Relaxed crystal structures

Ca2NiIrO6 (P21/c), relaxed in r2SCAN+U:
{"group": "P2_1/n", "cell": {"a": 5.354, "b": 5.551, "c": 7.638, "beta": 89.77}, "sites": [["Ca", "4e", 0.9851, 0.0596, 0.2484], ["Ni", "2c", 0.5, 0, 0.5], ["Ir", "2b", 0.5, 0, 0], ["O", "4e", 0.0938, 0.4724, 0.2568], ["O", "4e", 0.6894, 0.2887, 0.0503], ["O", "4e", 0.2072, 0.194, 0.954]]}

Na2NiIrO6 (R3), relaxed in r2SCAN+U:
{"group": "R3", "cell": {"a": 5.047, "c": 15.707}, "sites": [["Na", "3a", 0, 0, 0.36], ["Na", "3a", 0, 0, 0.6486], ["Ni", "3a", 0, 0, 0.1701], ["Ir", "3a", 0, 0, 0.8417], ["O", "9b", 0.3198, 0.0358, 0.2392], ["O", "9b", 0.6652, 0.957, 0.7723]]}

Sr2NiIrO6 (Pmn21), relaxed in r2SCAN+U:
{"group": "Pmn2_1", "cell": {"a": 15.732, "b": 5.597, "c": 5.56}, "sites": [["Sr", "2a", 0, 0.7535, 0.018], ["Sr", "2a", 0, 0.2561, 0.529], ["Sr", "4b", 0.2503, 0.7511, 0.9825], ["Ni", "4b", 0.1212, 0.2493, 0.005], ["Ir", "4b", 0.1267, 0.7503, 0.5027], ["O", "2a", 0, 0.1948, 0.9935], ["O", "2a", 0, 0.8085, 0.499], ["O", "4b", 0.2463, 0.6989, 0.5076], ["O", "4b", 0.1124, 0.4871, 0.2849], ["O", "4b", 0.1397, 0.0168, 0.7163], ["O", "4b", 0.1132, 0.5348, 0.7683], ["O", "4b", 0.14, 0.9638, 0.2345]]}

Ba2NiIrO6 (P-6m2), relaxed in r2SCAN+U:
{"group": "P-6m2", "cell": {"a": 5.768, "c": 9.755}, "sites": [["Ba", "1e", "2/3", "1/3", 0], ["Ba", "1d", "1/3", "2/3", 0.5], ["Ba", "2g", 0, 0, 0.2983], ["Ir", "2h", "1/3", "2/3", 0.1432], ["Ni", "2i", "2/3", "1/3", 0.3735], ["O", "3j", 0.189, 0.811, 0], ["O", "3k", 0.8236, 0.1764, 0.5], ["O", "6n", 0.4963, 0.5037, 0.2418]]}

Ba2NiIrO6 (I4/mmm), relaxed in r2SCAN+U:
{"group": "I4/mmm", "cell": {"a": 5.702, "c": 32.265}, "sites": [["Ba", "4c", 0, 0.5, 0], ["Ba", "8g", 0, 0.5, 0.1251], ["Ba", "4d", 0, 0.5, 0.25], ["Ni", "4e", 0, 0, 0.0605], ["Ni", "4e", 0, 0, 0.3115], ["Ir", "4e", 0, 0, 0.1873], ["Ir", "4e", 0, 0, 0.4366], ["O", "2a", 0, 0, 0], ["O", "2b", 0, 0, 0.5], ["O", "4e", 0, 0, 0.1275], ["O", "4e", 0, 0, 0.2478], ["O", "4e", 0, 0, 0.3773], ["O", "16m", 0.2613, 0.2613, 0.063], ["O", "16m", 0.2411, 0.2411, 0.1874]]}

Ba2NiIrO6 (P3m1), relaxed in r2SCAN+U:
{"group": "P3m1", "cell": {"a": 5.735, "c": 38.024}, "sites": [["Ba", "1a", 0, 0, 0.998], ["Ba", "1c", "2/3", "1/3", 0.0544], ["Ba", "1b", "1/3", "2/3", 0.1274], ["Ba", "1c", "2/3", "1/3", 0.1997], ["Ba", "1a", 0, 0, 0.2576], ["Ba", "1c", "2/3", "1/3", 0.3172], ["Ba", "1b", "1/3", "2/3", 0.3832], ["Ba", "1a", 0, 0, 0.4429], ["Ba", "1b", "1/3", "2/3", 0.5013], ["Ba", "1c", "2/3", "1/3", 0.5713], ["Ba", "1a", 0, 0, 0.629], ["Ba", "1c", "2/3", "1/3", 0.6888], ["Ba", "1b", "1/3", "2/3", 0.755], ["Ba", "1a", 0, 0, 0.8146], ["Ba", "1b", "1/3", "2/3", 0.8738], ["Ba", "1c", "2/3", "1/3", 0.9421], ["Ni", "1b", "1/3", "2/3", 0.0334], ["Ni", "1b", "1/3", "2/3", 0.2203], ["Ni", "1a", 0, 0, 0.35], ["Ni", "1c", "2/3", "1/3", 0.4792], ["Ni", "1b", "1/3", "2/3", 0.5921], ["Ni", "1a", 0, 0, 0.7216], ["Ni", "1c", "2/3", "1/3", 0.8508], ["Ni", "1b", "1/3", "2/3", 0.9668], ["Ir", "1a", 0, 0, 0.0924], ["Ir", "1a", 0, 0, 0.1648], ["Ir", "1b", "1/3", "2/3", 0.2905], ["Ir", "1c", "2/3", "1/3", 0.4088], ["Ir", "1a", 0, 0, 0.5355], ["Ir", "1b", "1/3", "2/3", 0.6623], ["Ir", "1c", "2/3", "1/3", 0.7805], ["Ir", "1a", 0, 0, 0.9071], ["O", "3d", 0.488, 0.512, 0.0009], ["O", "3d", 0.1625, 0.8375, 0.0659], ["O", "3d", 0.8522, 0.1478, 0.1291], ["O", "3d", 0.1615, 0.8385, 0.1929], ["O", "3d", 0.486, 0.514, 0.2583], ["O", "3d", 0.1717, 0.8283, 0.3186], ["O", "3d", 0.8282, 0.1718, 0.3802], ["O", "3d", 0.5144, 0.4856, 0.4406], ["O", "3d", 0.8408, 0.1592, 0.5061], ["O", "3d", 0.1594, 0.8406, 0.5644], ["O", "3d", 0.4856, 0.5144, 0.63], ["O", "3d", 0.1717, 0.8283, 0.6903], ["O", "3d", 0.8282, 0.1718, 0.7519], ["O", "3d", 0.5144, 0.4856, 0.8123], ["O", "3d", 0.8408, 0.1592, 0.8777], ["O", "3d", 0.1599, 0.8401, 0.9361]]}

Ba2NiIrO6 (P-6m2), relaxed in r2SCAN+U:
{"group": "P-6m2", "cell": {"a": 5.72, "c": 37.662}, "sites": [["Ba", "1a", 0, 0, 0], ["Ba", "2i", "2/3", "1/3", 0.0588], ["Ba", "2h", "1/3", "2/3", 0.1235], ["Ba", "2g", 0, 0, 0.1873], ["Ba", "2i", "2/3", "1/3", 0.2487], ["Ba", "2g", 0, 0, 0.3072], ["Ba", "2h", "1/3", "2/3", 0.3738], ["Ba", "2i", "2/3", "1/3", 0.4364], ["Ba", "1b", 0, 0, 0.5], ["Ni", "2h", "1/3", "2/3", 0.0336], ["Ir", "2g", 0, 0, 0.0943], ["Ni", "2i", "2/3", "1/3", 0.1545], ["Ir", "2h", "1/3", "2/3", 0.2153], ["Ni", "2h", "1/3", "2/3", 0.2859], ["Ir", "2i", "2/3", "1/3", 0.344], ["Ni", "2g", 0, 0, 0.404], ["Ir", "2h", "1/3", "2/3", 0.4649], ["O", "3j", 0.4854, 0.5146, 0], ["O", "6n", 0.1599, 0.8401, 0.0647], ["O", "6n", 0.8397, 0.1603, 0.124], ["O", "6n", 0.4955, 0.5045, 0.187], ["O", "6n", 0.1808, 0.8192, 0.248], ["O", "6n", 0.5074, 0.4926, 0.3143], ["O", "6n", 0.8266, 0.1734, 0.3738], ["O", "6n", 0.1695, 0.8305, 0.4373], ["O", "3k", 0.4883, 0.5117, 0.5]]}
